Relaxed surfaces of HfZnN2 (R-3m)

Miller indices refer to the conventional cell with roughly a = 3.3 Å, c = 17.8 Å. A slab's termination, or an adsorbate's site, needn't be the most stable one. Unless it was free, the lattice is the bulk crystal's, which may come from another functional.

A (01-12) slab (6 Hf, 12 N and 6 Zn atoms), relaxed in r2SCAN:
24
Lattice="3.3259 0 0 0 6.0688 0 0 0 29.8023" pbc="T T F"
N 0 0.467 7.683
Zn 0 2.221 8.025
Hf 1.663 5.406 8.245
N 0 3.929 8.609
N 1.663 5.574 10.307
Zn 1.663 1.223 10.822
Hf 0 4.184 10.78
N 1.663 2.924 11.379
N 0 4.657 12.96
Zn 0 0.299 13.529
Hf 1.663 3.36 13.55
N 0 2.01 14.101
N 1.663 3.748 15.701
Hf 0 2.398 16.253
Zn 1.663 5.459 16.273
N 1.663 1.101 16.843
N 0 2.834 18.423
Hf 1.663 1.574 19.022
Zn 0 4.535 18.98
N 0 0.184 19.496
N 1.663 1.829 21.193
Hf 0 0.352 21.558
Zn 1.663 3.537 21.777
N 1.663 5.291 22.119
